Relaxed structures: Fd-3m MgIn2S4(100) on P-31m BaSb2O6(10-11)

2 cells of MgIn2S4(100) on 3 of BaSb2O6(10-11), with [010] along [1-10-1]; the film is strained by +4.7% and −3.2% in the plane and −1.2% along its normal. The learned potential PET-MAD placed the film on the substrate, for up to three pairs of terminations. DFT then relaxed up to 6 Å on each side of the interface, with the rest of the substrate held and the rest of the film rigid, and the same atoms of each slab alone.

The interface (18 Ba, 28 In, 14 Mg, 108 O, 56 S and 36 Sb atoms), relaxed in r2SCAN+rVV10:
260
Lattice="-7.9701 -7.3711 0 7.9701 -7.3711 0 0 0 53.76" pbc="T T F"
O 0.386 -13.091 6.574
O -3.724 -10.341 6.611
O 1.589 -10.341 6.611
O -2.271 -5.72 6.574
O 3.043 -5.72 6.574
O -1.068 -2.97 6.611
Sb 0.043 -11.401 7.286
O -0.993 -9.68 7.319
O 4.321 -9.68 7.319
Sb -2.614 -4.03 7.286
Sb 2.7 -4.03 7.286
O 1.664 -2.309 7.319
Ba -5.435 -7.025 7.606
Ba -0.122 -7.025 7.606
Ba 5.192 -7.025 7.606
O -1.682 -11.999 8.121
O -4.339 -4.628 8.121
O 0.975 -4.628 8.121
Sb -2.661 -10.258 8.272
Sb 2.652 -10.258 8.272
Sb -0.005 -2.887 8.272
O -3.265 -8.396 8.726
O 2.048 -8.396 8.726
O -0.608 -1.025 8.726
O 1.058 -11.284 8.957
O -1.599 -3.913 8.957
O 3.714 -3.913 8.957
O -6.319 -7.276 10.121
O -1.005 -7.276 10.121
O 4.308 -7.276 10.121
O -2.006 -10.095 10.159
O 3.307 -10.095 10.159
O 0.65 -2.724 10.159
Sb -2.658 -8.284 10.643
Sb 2.656 -8.284 10.643
Sb -0.001 -0.913 10.643
O -3.672 -6.6 10.978
O 1.642 -6.6 10.978
O 6.955 -6.6 10.978
Ba -0.042 -11.479 11.323
Ba -2.699 -4.108 11.323
Ba 2.615 -4.108 11.323
O -4.292 -9.013 11.544
O 1.021 -9.013 11.544
O -1.636 -1.642 11.544
Sb -5.313 -7.326 11.859
Sb 0 -7.326 11.859
Sb 5.313 -7.326 11.859
O -1.636 -8.348 12.376
O 3.678 -8.348 12.376
O -5.928 -5.493 12.358
O -0.615 -5.493 12.358
O 4.699 -5.493 12.358
O 1.021 -0.977 12.376
O -1.021 -11.76 13.739
O -3.678 -4.389 13.739
O 1.636 -4.389 13.739
O -4.699 -7.244 13.757
O 0.615 -7.244 13.757
O 5.928 -7.244 13.757
Sb -5.313 -5.411 14.256
Sb 0 -5.411 14.256
Sb 5.313 -5.411 14.256
O -3.678 -11.096 14.571
O 1.636 -11.096 14.571
O -1.021 -3.725 14.571
Ba -2.657 -8.618 14.855
Ba 2.657 -8.618 14.855
Ba 0 -1.247 14.855
O 1.021 -13.511 15.139
O -1.636 -6.14 15.139
O 3.678 -6.14 15.139
Sb 0 -11.825 15.454
Sb -2.657 -4.454 15.454
Sb 2.657 -4.454 15.454
O -1.636 -12.847 15.97
O -0.615 -9.992 15.953
O 4.699 -9.992 15.953
O -4.292 -5.476 15.97
O 1.021 -5.476 15.97
O 2.042 -2.621 15.953
O -3.678 -8.888 17.334
O 1.636 -8.888 17.334
O -1.021 -1.517 17.334
O 0.615 -11.743 17.352
O -2.042 -4.372 17.352
O 3.271 -4.372 17.352
Sb 0 -9.91 17.851
Sb -2.657 -2.538 17.851
Sb 2.657 -2.539 17.851
O -6.334 -8.223 18.166
O -1.021 -8.223 18.166
O 4.292 -8.223 18.166
Ba -5.313 -5.745 18.45
Ba 0 -5.745 18.45
Ba 5.313 -5.745 18.45
O -1.636 -10.639 18.733
O 3.678 -10.639 18.733
O 1.021 -3.268 18.733
Sb -2.657 -8.952 19.049
Sb 2.657 -8.952 19.049
Sb 0 -1.581 19.049
O -3.271 -7.119 19.547
O 2.042 -7.119 19.547
O 7.355 -7.119 19.547
O -4.292 -9.974 19.565
O 1.021 -9.974 19.565
O -1.636 -2.603 19.565
O -2.042 -8.87 20.947
O 3.271 -8.87 20.947
O -6.334 -6.015 20.929
O -1.021 -6.015 20.929
O 4.292 -6.015 20.929
O 0.615 -1.499 20.947
Sb 0 -14.408 21.445
Sb -2.657 -7.037 21.445
Sb 2.657 -7.037 21.445
O 1.634 -5.361 21.745
O -1.008 -12.723 21.751
O -3.677 -5.328 21.76
Ba 2.638 -2.863 22.049
Ba -0.042 -10.233 22.066
Ba -2.708 -2.848 22.187
O -4.304 -7.753 22.281
O 1.038 -7.759 22.382
O 6.356 -7.748 22.388
Sb -5.309 -6.064 22.622
Sb -0.015 -6.057 22.644
Sb 5.32 -6.057 22.63
O -3.188 -11.565 23.056
O -6.928 -7.105 23.123
O -0.632 -4.225 23.09
O 2 -11.624 23.247
O -1.646 -7.106 23.172
O 3.695 -7.097 23.156
O 1.461 -2.988 24.439
O -4.69 -6.058 24.489
O 0.62 -5.929 24.511
O 5.88 -5.952 24.552
O -1.052 -10.519 24.725
O 4.086 -10.423 24.779
Sb -2.794 -11.517 25.006
Sb -0.099 -4.121 25.03
Sb 2.609 -11.678 25.161
O -3.737 -9.802 25.175
O -1.301 -2.53 25.331
Ba -0.09 -0.267 25.36
Ba 2.516 -7.326 25.522
O -1.753 -5.002 25.649
Ba -2.818 -7.339 25.75
O 3.469 -4.839 25.654
O 1.498 -10.055 25.78
O 0.93 -12.562 25.881
Sb 2.561 -3.074 26.133
Sb -0.106 -11.023 26.372
Sb -2.744 -3.452 26.428
O -5.903 -8.591 26.53
O 0.936 -4.05 26.701
O -4.291 -4.69 26.761
O -1.925 -11.631 26.855
S 3.881 -8.969 27.866
S 0.013 -7.292 27.897
O -1.771 -3.539 28.018
O -0.035 -10.546 28.231
S -4.466 -10.401 28.388
S 7.598 -7.348 28.422
In 1.509 -9.095 28.613
In -6.355 -8.709 28.607
Mg -2.013 -10.759 28.883
Mg -2.63 -2.887 29.553
S 1.874 -12.427 30.545
In -0.322 -6.732 30.509
S 1.723 -5.141 30.552
S -2.295 -8.473 30.711
In -0.229 -13.976 30.801
S -2.268 -12.346 30.783
S -2.294 -4.985 30.858
S 1.7 -8.593 31
S 5.558 -8.383 31.026
S -6.186 -8.492 31.077
In -4.244 -6.707 31.103
In 3.614 -6.697 31.075
Mg 1.791 -3.325 32.199
Mg 1.798 -10.696 32.261
S -0.352 -6.769 33.309
S -0.38 -14.089 33.397
In -2.165 -8.602 33.404
In -2.218 -12.249 33.477
S -0.353 -10.467 33.528
S -4.066 -10.443 33.527
In 5.728 -8.602 33.529
In -2.15 -4.926 33.485
S -0.344 -3.069 33.532
S 3.889 -10.494 33.575
S -4.046 -6.768 33.585
S 3.874 -6.705 33.574
Mg -6.241 -6.779 34.748
Mg 1.729 -6.779 34.748
S -2.269 -12.199 36.095
In -4.243 -10.468 36.147
In -0.261 -10.469 36.147
In 3.727 -10.468 36.147
S -2.235 -8.735 36.101
S 5.735 -8.735 36.101
S -2.269 -4.828 36.095
In -0.261 -3.098 36.147
S 1.716 -12.198 36.2
S -6.221 -8.736 36.194
S 1.749 -8.736 36.194
S 1.716 -4.827 36.2
Mg -2.257 -6.78 37.548
Mg 5.713 -6.78 37.548
S -4.379 -10.481 38.748
S -0.133 -10.453 38.749
S 3.591 -10.481 38.748
S -0.133 -3.082 38.749
In 1.728 -12.307 38.809
In -6.241 -8.622 38.803
In 1.729 -8.622 38.803
In 1.728 -4.936 38.809
S -0.132 -14.137 38.862
S -4.38 -6.796 38.864
S -0.132 -6.766 38.862
S 3.59 -6.796 38.864
Mg -2.256 -10.465 40.065
Mg -2.256 -3.094 40.065
S -2.21 -12.525 41.291
S -2.21 -5.154 41.291
S 1.717 -12.496 41.44
S -6.217 -8.563 41.409
S 1.753 -8.563 41.409
S 1.717 -5.125 41.44
In -0.232 -14.276 41.473
In -4.204 -6.884 41.463
In -0.232 -6.905 41.473
In 3.766 -6.884 41.463
S -2.214 -8.591 41.65
S 5.756 -8.591 41.65
Mg 1.495 -10.5 42.824
Mg 1.495 -3.129 42.824
In -2.179 -12.233 43.754
In -2.179 -4.862 43.754
S -4.194 -10.536 43.942
S 3.776 -10.536 43.942
S -4.009 -6.705 44.044
S 3.961 -6.705 44.044
S -0.376 -14.147 44.141
S -0.376 -6.776 44.141
S -0.442 -10.565 44.381
In -2.231 -8.688 44.43
In 5.739 -8.688 44.43
S -0.441 -3.194 44.381
Mg -6.164 -5.918 45.08
Mg 1.806 -5.918 45.08
In -4.393 -10.58 46.469
In 3.577 -10.58 46.469
S -2.853 -8.836 46.874
S 5.117 -8.836 46.874
S 2.165 -12.288 47.195
S 2.165 -4.917 47.195

The strained slab of Fd-3m MgIn2S4(100) alone (28 In, 14 Mg and 56 S atoms), relaxed in r2SCAN+rVV10:
98
Lattice="-7.9701 -7.3711 0 7.9701 -7.3711 0 0 0 33.6" pbc="T T F"
S 3.508 -10.474 7.093
S -4.416 -9.991 7.064
S 7.863 -7.369 7.489
S -0.521 -8.933 7.885
In -6.172 -8.727 7.878
In 1.556 -10.091 8.332
Mg -2.602 -10.142 8.645
Mg -3.09 -3.024 8.972
S 1.448 -5.245 9.824
In -0.452 -14.134 9.901
S 1.506 -12.284 10.008
In -0.31 -7.23 10.039
S -2.447 -12.309 10.052
S -2.445 -5.034 10.147
S 5.432 -8.389 10.216
S 1.834 -8.634 10.449
S -6.307 -8.447 10.401
S -2.653 -8.372 10.36
In 3.505 -6.597 10.369
In -4.504 -6.543 10.496
Mg 1.594 -3.333 11.456
Mg 1.607 -10.627 11.821
S -0.538 -14.082 12.631
S -0.528 -6.801 12.695
In -2.366 -12.249 12.775
In 5.598 -8.551 12.825
In -2.267 -4.889 12.783
S -4.29 -10.48 12.88
S 3.792 -10.462 12.917
S -0.584 -10.409 12.895
In -2.48 -8.558 12.891
S 3.728 -6.693 12.883
S -0.494 -3.044 12.853
S -4.262 -6.629 12.979
Mg -6.418 -6.778 14.09
Mg 1.552 -6.778 14.09
S -2.446 -12.198 15.437
S -2.412 -8.734 15.443
S 5.558 -8.734 15.443
S -2.446 -4.827 15.437
S 1.539 -12.196 15.542
In -4.42 -10.466 15.489
In -0.438 -10.468 15.489
In 3.55 -10.466 15.489
S -6.398 -8.734 15.536
S 1.572 -8.734 15.536
S 1.539 -4.825 15.542
In -0.438 -3.097 15.489
Mg -2.434 -6.779 16.891
Mg 5.536 -6.779 16.891
S -4.557 -10.479 18.09
S -0.31 -10.452 18.091
S 3.413 -10.479 18.09
In -6.418 -8.621 18.145
In 1.552 -8.621 18.145
S -0.31 -3.08 18.091
S -0.309 -14.136 18.204
In 1.551 -12.306 18.151
S -4.557 -6.794 18.206
S -0.309 -6.765 18.204
S 3.413 -6.794 18.206
In 1.551 -4.935 18.151
Mg -2.433 -10.463 19.408
Mg -2.433 -3.092 19.408
S -2.387 -12.524 20.634
S -2.387 -5.153 20.634
In -0.41 -14.274 20.815
S 1.539 -12.495 20.782
S -6.395 -8.562 20.751
S 1.575 -8.562 20.751
In -4.381 -6.882 20.805
In -0.41 -6.903 20.815
In 3.589 -6.883 20.805
S 1.539 -5.124 20.782
S -2.391 -8.589 20.992
S 5.579 -8.589 20.992
Mg 1.318 -10.498 22.166
Mg 1.318 -3.127 22.166
In -2.356 -12.231 23.096
In -2.356 -4.86 23.096
S -4.371 -10.535 23.285
S 3.599 -10.535 23.285
S -4.186 -6.704 23.387
S 3.784 -6.704 23.387
S -0.553 -14.146 23.483
S -0.553 -6.775 23.483
S -0.619 -10.564 23.723
S -0.619 -3.193 23.723
In -2.409 -8.686 23.773
In 5.561 -8.686 23.773
Mg -6.341 -5.917 24.422
Mg 1.629 -5.917 24.422
In 3.4 -10.579 25.811
In 3.4 -3.208 25.811
S -3.03 -8.835 26.217
S 4.94 -8.835 26.217
S 1.987 -12.287 26.537
S 1.987 -4.916 26.537
